Relaxed structures from a DFT study of CCHCH(O)CC adsorbed on Ru(10-15)

They can include metastable forms and reference structures, such as a clean host or a free molecule. Learned potentials proposed many of the starting structures, and made any amorphous part.

A slab (C5H2ORu80), relaxed in rev-vdW-DF2 with the first 40 atoms held:
88
Lattice="12.5651 0 0 -1.1695 10.7792 0 0 0 22.5" pbc="T T F"
Ru 6.883 0.747 6
Ru 6.591 3.442 6
Ru 6.299 6.136 6
Ru 6.006 8.831 6
Ru 0.308 0.034 6.134
Ru 0.016 2.728 6.134
Ru -0.276 5.423 6.134
Ru -0.569 8.118 6.134
Ru 4.544 1.856 6.804
Ru 4.252 4.551 6.804
Ru 3.96 7.246 6.804
Ru 3.667 9.941 6.804
Ru 10.535 1.143 6.937
Ru 10.242 3.838 6.937
Ru 9.95 6.533 6.937
Ru 9.657 9.227 6.937
Ru 2.498 0.271 7.607
Ru 2.205 2.966 7.607
Ru 1.913 5.661 7.607
Ru 1.621 8.355 7.607
Ru 8.196 2.252 7.741
Ru 7.903 4.947 7.741
Ru 7.611 7.642 7.741
Ru 7.318 10.337 7.741
Ru 0.159 1.381 8.411
Ru -0.134 4.075 8.411
Ru -0.426 6.77 8.411
Ru -0.718 9.465 8.411
Ru 6.149 0.667 8.544
Ru 5.857 3.362 8.544
Ru 5.564 6.057 8.544
Ru 5.272 8.752 8.544
Ru 10.385 2.49 9.214
Ru 10.092 5.185 9.214
Ru 9.8 7.88 9.214
Ru 9.508 10.574 9.214
Ru 3.81 1.777 9.348
Ru 3.518 4.471 9.348
Ru 3.225 7.166 9.348
Ru 2.933 9.861 9.348
Ru 8.319 0.891 10.005
Ru 8.056 3.613 10.015
Ru 7.779 6.295 10.03
Ru 7.466 8.994 10.016
Ru 1.775 0.19 10.117
Ru 1.473 2.891 10.121
Ru 1.18 5.587 10.112
Ru 0.886 8.272 10.116
Ru 5.979 1.992 10.8
Ru 5.683 4.736 10.783
Ru 5.418 7.403 10.8
Ru 5.109 10.095 10.799
Ru 12.004 1.277 10.926
Ru 11.704 3.99 10.931
Ru 11.393 6.679 10.949
Ru 11.085 9.385 10.948
Ru 3.921 0.409 11.623
Ru 3.63 3.111 11.643
Ru 3.056 8.512 11.648
Ru 9.632 2.444 11.683
Ru 3.329 5.821 11.654
Ru 9.039 7.816 11.745
Ru 9.296 5.095 11.849
Ru 8.779 10.487 11.802
Ru 1.631 1.524 12.334
Ru 1.304 4.265 12.348
Ru 0.994 6.927 12.338
Ru 0.693 9.611 12.334
Ru 7.237 3.575 12.456
Ru 6.945 6.239 12.473
Ru 6.646 8.887 12.489
Ru 7.598 0.816 12.659
Ru 11.971 2.626 13.048
Ru 11.583 5.305 13.105
Ru 11.316 8.051 13.09
Ru 11.07 10.726 13.108
Ru 4.96 4.679 13.227
Ru 4.715 7.336 13.234
Ru 4.418 9.991 13.242
C 9.505 1.084 13.286
Ru 5.293 1.951 13.276
C 10.104 2.263 13.789
O 9.79 4.7 13.966
C 7.142 2.21 14.057
C 7.907 3.292 14.559
C 9.433 3.392 14.552
H 7.432 3.983 15.267
H 9.815 3.443 15.589

A slab (C5H2ORu80), relaxed in rev-vdW-DF2 with the first 40 atoms held:
88
Lattice="12.5651 0 0 -1.1695 10.7792 0 0 0 22.5" pbc="T T F"
Ru 6.883 0.747 6
Ru 6.591 3.442 6
Ru 6.299 6.136 6
Ru 6.006 8.831 6
Ru 0.308 0.034 6.134
Ru 0.016 2.728 6.134
Ru -0.276 5.423 6.134
Ru -0.569 8.118 6.134
Ru 4.544 1.856 6.804
Ru 4.252 4.551 6.804
Ru 3.96 7.246 6.804
Ru 3.667 9.941 6.804
Ru 10.535 1.143 6.937
Ru 10.242 3.838 6.937
Ru 9.95 6.533 6.937
Ru 9.657 9.227 6.937
Ru 2.498 0.271 7.607
Ru 2.205 2.966 7.607
Ru 1.913 5.661 7.607
Ru 1.621 8.355 7.607
Ru 8.196 2.252 7.741
Ru 7.903 4.947 7.741
Ru 7.611 7.642 7.741
Ru 7.318 10.337 7.741
Ru 0.159 1.381 8.411
Ru -0.134 4.075 8.411
Ru -0.426 6.77 8.411
Ru -0.718 9.465 8.411
Ru 6.149 0.667 8.544
Ru 5.857 3.362 8.544
Ru 5.564 6.057 8.544
Ru 5.272 8.752 8.544
Ru 10.385 2.49 9.214
Ru 10.092 5.185 9.214
Ru 9.8 7.88 9.214
Ru 9.508 10.574 9.214
Ru 3.81 1.777 9.348
Ru 3.518 4.471 9.348
Ru 3.225 7.166 9.348
Ru 2.933 9.861 9.348
Ru 8.321 0.895 10.009
Ru 8.05 3.6 10.003
Ru 7.749 6.306 9.998
Ru 7.463 8.996 10.013
Ru 1.777 0.189 10.115
Ru 1.476 2.895 10.13
Ru 1.18 5.589 10.115
Ru 0.889 8.268 10.123
Ru 5.987 1.999 10.805
Ru 5.688 4.731 10.791
Ru 5.417 7.403 10.8
Ru 5.11 10.098 10.798
Ru 12.006 1.275 10.93
Ru 11.693 3.999 10.953
Ru 11.393 6.666 10.964
Ru 11.088 9.381 10.951
Ru 3.928 0.419 11.633
Ru 3.641 3.115 11.649
Ru 9.645 2.457 11.697
Ru 9.327 5.116 11.684
Ru 3.333 5.819 11.66
Ru 9.038 7.804 11.733
Ru 3.053 8.51 11.657
Ru 8.786 10.472 11.785
Ru 1.631 1.52 12.331
Ru 1.298 4.272 12.348
Ru 0.982 6.922 12.341
Ru 0.696 9.608 12.335
Ru 7.298 3.605 12.474
Ru 6.965 6.237 12.462
Ru 6.647 8.89 12.486
Ru 7.603 0.823 12.668
Ru 11.988 2.605 13.053
Ru 11.311 8.048 13.099
Ru 11.077 10.717 13.108
Ru 4.981 4.685 13.229
Ru 11.455 5.234 13.18
Ru 4.725 7.339 13.234
Ru 4.425 10.001 13.242
C 9.516 1.03 13.271
Ru 5.338 1.981 13.287
C 10.163 2.148 13.821
C 7.211 2.26 14.059
O 10.224 4.478 14.534
C 8.036 3.299 14.57
C 9.573 3.207 14.725
H 7.59 4.026 15.261
H 9.781 2.942 15.784

A slab (C5H2ORu80), relaxed in rev-vdW-DF2 with the first 40 atoms held:
88
Lattice="12.5651 0 0 -1.1695 10.7792 0 0 0 22.5" pbc="T T F"
Ru 6.883 0.747 6
Ru 6.591 3.442 6
Ru 6.299 6.136 6
Ru 6.006 8.831 6
Ru 0.308 0.034 6.134
Ru 0.016 2.728 6.134
Ru -0.276 5.423 6.134
Ru -0.569 8.118 6.134
Ru 4.544 1.856 6.804
Ru 4.252 4.551 6.804
Ru 3.96 7.246 6.804
Ru 3.667 9.941 6.804
Ru 10.535 1.143 6.937
Ru 10.242 3.838 6.937
Ru 9.95 6.533 6.937
Ru 9.657 9.227 6.937
Ru 2.498 0.271 7.607
Ru 2.205 2.966 7.607
Ru 1.913 5.661 7.607
Ru 1.621 8.355 7.607
Ru 8.196 2.252 7.741
Ru 7.903 4.947 7.741
Ru 7.611 7.642 7.741
Ru 7.318 10.337 7.741
Ru 0.159 1.381 8.411
Ru -0.134 4.075 8.411
Ru -0.426 6.77 8.411
Ru -0.718 9.465 8.411
Ru 6.149 0.667 8.544
Ru 5.857 3.362 8.544
Ru 5.564 6.057 8.544
Ru 5.272 8.752 8.544
Ru 10.385 2.49 9.214
Ru 10.092 5.185 9.214
Ru 9.8 7.88 9.214
Ru 9.508 10.574 9.214
Ru 3.81 1.777 9.348
Ru 3.518 4.471 9.348
Ru 3.225 7.166 9.348
Ru 2.933 9.861 9.348
Ru 8.319 0.897 9.997
Ru 8.053 3.607 10.02
Ru 7.755 6.304 10.018
Ru 7.46 8.992 10.015
Ru 1.765 0.197 10.117
Ru 1.47 2.894 10.119
Ru 1.177 5.593 10.112
Ru 0.888 8.276 10.117
Ru 5.99 1.991 10.801
Ru 5.714 4.721 10.81
Ru 5.391 7.397 10.775
Ru 5.125 10.093 10.802
Ru 11.992 1.292 10.944
Ru 11.691 3.991 10.958
Ru 11.38 6.675 10.964
Ru 11.08 9.386 10.952
Ru 3.92 0.426 11.645
Ru 3.632 3.113 11.641
Ru 3.345 5.821 11.637
Ru 3.054 8.505 11.647
Ru 9.621 2.433 11.709
Ru 9.043 7.835 11.734
Ru 9.327 5.14 11.782
Ru 8.763 10.463 11.779
Ru 1.576 1.554 12.341
Ru 1.35 4.275 12.321
Ru 0.976 6.922 12.336
Ru 0.69 9.618 12.33
Ru 6.651 8.831 12.478
Ru 7.487 0.793 12.583
Ru 7.25 3.489 12.552
Ru 7.018 6.184 12.592
Ru 11.906 2.659 13.133
Ru 11.614 5.326 13.142
Ru 11.322 8.053 13.097
Ru 11.065 10.724 13.11
Ru 5.269 1.929 13.245
Ru 4.955 4.625 13.246
Ru 4.723 7.304 13.228
Ru 4.418 10.001 13.239
C 9.376 0.99 13.253
C 8.373 4.982 13.539
C 10.054 2.083 13.793
C 8.481 4.009 14.533
O 10.999 4.011 14.624
C 9.772 3.212 14.76
H 7.801 4.035 15.393
H 9.771 2.84 15.801

A slab (C5H2ORu80), relaxed in rev-vdW-DF2 with the first 40 atoms held:
88
Lattice="12.5651 0 0 -1.1695 10.7792 0 0 0 22.5" pbc="T T F"
Ru 6.883 0.747 6
Ru 6.591 3.442 6
Ru 6.299 6.136 6
Ru 6.006 8.831 6
Ru 0.308 0.034 6.134
Ru 0.016 2.728 6.134
Ru -0.276 5.423 6.134
Ru -0.569 8.118 6.134
Ru 4.544 1.856 6.804
Ru 4.252 4.551 6.804
Ru 3.96 7.246 6.804
Ru 3.667 9.941 6.804
Ru 10.535 1.143 6.937
Ru 10.242 3.838 6.937
Ru 9.95 6.533 6.937
Ru 9.657 9.227 6.937
Ru 2.498 0.271 7.607
Ru 2.205 2.966 7.607
Ru 1.913 5.661 7.607
Ru 1.621 8.355 7.607
Ru 8.196 2.252 7.741
Ru 7.903 4.947 7.741
Ru 7.611 7.642 7.741
Ru 7.318 10.337 7.741
Ru 0.159 1.381 8.411
Ru -0.134 4.075 8.411
Ru -0.426 6.77 8.411
Ru -0.718 9.465 8.411
Ru 6.149 0.667 8.544
Ru 5.857 3.362 8.544
Ru 5.564 6.057 8.544
Ru 5.272 8.752 8.544
Ru 10.385 2.49 9.214
Ru 10.092 5.185 9.214
Ru 9.8 7.88 9.214
Ru 9.508 10.574 9.214
Ru 3.81 1.777 9.348
Ru 3.518 4.471 9.348
Ru 3.225 7.166 9.348
Ru 2.933 9.861 9.348
Ru 8.332 0.896 10.016
Ru 8.064 3.608 10.016
Ru 7.781 6.289 10.034
Ru 7.465 8.987 10.017
Ru 1.778 0.183 10.121
Ru 1.472 2.884 10.126
Ru 1.183 5.589 10.11
Ru 0.879 8.268 10.119
Ru 5.985 1.999 10.8
Ru 5.688 4.729 10.786
Ru 5.424 7.409 10.802
Ru 5.111 10.093 10.792
Ru 11.993 1.285 10.909
Ru 11.704 4.008 10.922
Ru 11.096 9.394 10.947
Ru 11.387 6.684 10.956
Ru 3.915 0.421 11.633
Ru 3.619 3.109 11.641
Ru 3.045 8.503 11.644
Ru 9.649 2.397 11.723
Ru 3.334 5.823 11.651
Ru 9.044 7.809 11.739
Ru 8.729 10.487 11.808
Ru 9.296 5.083 11.861
Ru 1.617 1.488 12.34
Ru 1.31 4.282 12.338
Ru 0.979 6.92 12.348
Ru 0.725 9.595 12.336
Ru 7.243 3.563 12.455
Ru 6.941 6.234 12.477
Ru 6.65 8.917 12.489
Ru 7.584 0.801 12.56
Ru 11.999 2.672 13.031
Ru 11.569 5.308 13.108
Ru 11.324 8.072 13.093
Ru 10.978 10.738 13.115
Ru 4.961 4.672 13.226
Ru 4.717 7.333 13.232
Ru 4.396 9.974 13.232
Ru 5.287 1.946 13.27
C 10.363 1.053 13.421
C 10.154 2.356 13.825
C 7.169 2.149 14.011
O 9.753 4.73 13.981
C 7.898 3.247 14.546
C 9.418 3.417 14.573
H 7.389 3.891 15.276
H 9.777 3.483 15.618

A slab (C5H2ORu80), relaxed in rev-vdW-DF2 with the first 40 atoms held:
88
Lattice="12.5651 0 0 -1.1695 10.7792 0 0 0 22.5" pbc="T T F"
Ru 6.883 0.747 6
Ru 6.591 3.442 6
Ru 6.299 6.136 6
Ru 6.006 8.831 6
Ru 0.308 0.034 6.134
Ru 0.016 2.728 6.134
Ru -0.276 5.423 6.134
Ru -0.569 8.118 6.134
Ru 4.544 1.856 6.804
Ru 4.252 4.551 6.804
Ru 3.96 7.246 6.804
Ru 3.667 9.941 6.804
Ru 10.535 1.143 6.937
Ru 10.242 3.838 6.937
Ru 9.95 6.533 6.937
Ru 9.657 9.227 6.937
Ru 2.498 0.271 7.607
Ru 2.205 2.966 7.607
Ru 1.913 5.661 7.607
Ru 1.621 8.355 7.607
Ru 8.196 2.252 7.741
Ru 7.903 4.947 7.741
Ru 7.611 7.642 7.741
Ru 7.318 10.337 7.741
Ru 0.159 1.381 8.411
Ru -0.134 4.075 8.411
Ru -0.426 6.77 8.411
Ru -0.718 9.465 8.411
Ru 6.149 0.667 8.544
Ru 5.857 3.362 8.544
Ru 5.564 6.057 8.544
Ru 5.272 8.752 8.544
Ru 10.385 2.49 9.214
Ru 10.092 5.185 9.214
Ru 9.8 7.88 9.214
Ru 9.508 10.574 9.214
Ru 3.81 1.777 9.348
Ru 3.518 4.471 9.348
Ru 3.225 7.166 9.348
Ru 2.933 9.861 9.348
Ru 8.323 0.916 9.997
Ru 8.041 3.607 10.002
Ru 7.767 6.304 10.014
Ru 7.467 8.977 10.031
Ru 1.775 0.19 10.128
Ru 1.472 2.874 10.126
Ru 1.188 5.572 10.104
Ru 0.889 8.264 10.125
Ru 5.978 2.033 10.769
Ru 5.71 4.717 10.8
Ru 5.418 7.39 10.792
Ru 5.126 10.104 10.807
Ru 11.995 1.272 10.937
Ru 11.689 3.988 10.944
Ru 11.405 6.671 10.941
Ru 11.094 9.4 10.944
Ru 3.626 3.112 11.646
Ru 3.353 5.82 11.645
Ru 3.046 8.523 11.643
Ru 3.932 0.427 11.665
Ru 9.652 2.451 11.713
Ru 9.337 5.097 11.739
Ru 8.728 10.505 11.749
Ru 9.052 7.813 11.852
Ru 1.314 4.245 12.325
Ru 1.083 6.861 12.326
Ru 0.716 9.624 12.336
Ru 1.565 1.514 12.355
Ru 7.526 0.861 12.524
Ru 7.245 3.544 12.471
Ru 6.957 6.191 12.48
Ru 6.643 8.907 12.516
Ru 11.854 2.635 13.111
Ru 11.639 5.326 13.084
Ru 11.392 8.014 13.067
Ru 5.315 1.951 13.22
Ru 5.015 4.633 13.225
Ru 4.684 7.306 13.234
Ru 10.902 10.672 13.208
C 10.322 1.251 13.344
Ru 4.416 10.041 13.261
C 9.65 8.768 13.561
C 9.16 0.545 13.701
O 6.95 9.276 14.479
C 9.358 9.568 14.666
C 7.974 10.226 14.745
H 9.883 9.389 15.613
H 7.806 10.645 15.756
